Relaxed surfaces of NbSe2 (R3m)

Miller indices refer to the conventional cell with roughly a = 3.5 Å, c = 19.3 Å. A slab's termination, or an adsorbate's site, needn't be the most stable one. Unless it was free, the lattice is the bulk crystal's, which may come from another functional.

A (0001) slab (2 Nb and 4 Se atoms, net moment 1.8 μB), relaxed in r2SCAN+rVV10 with the first 2 atoms held:
6
Lattice="3.473 0 0 -1.7365 3.0077 0 0 0 24.577" pbc="T T F"
Se 0 0 10.727
Se 0 2.005 13.85
Se 0 0 7.387
Nb 0 2.005 9.059
Nb 1.737 1.003 15.515
Se 0 2.005 17.19
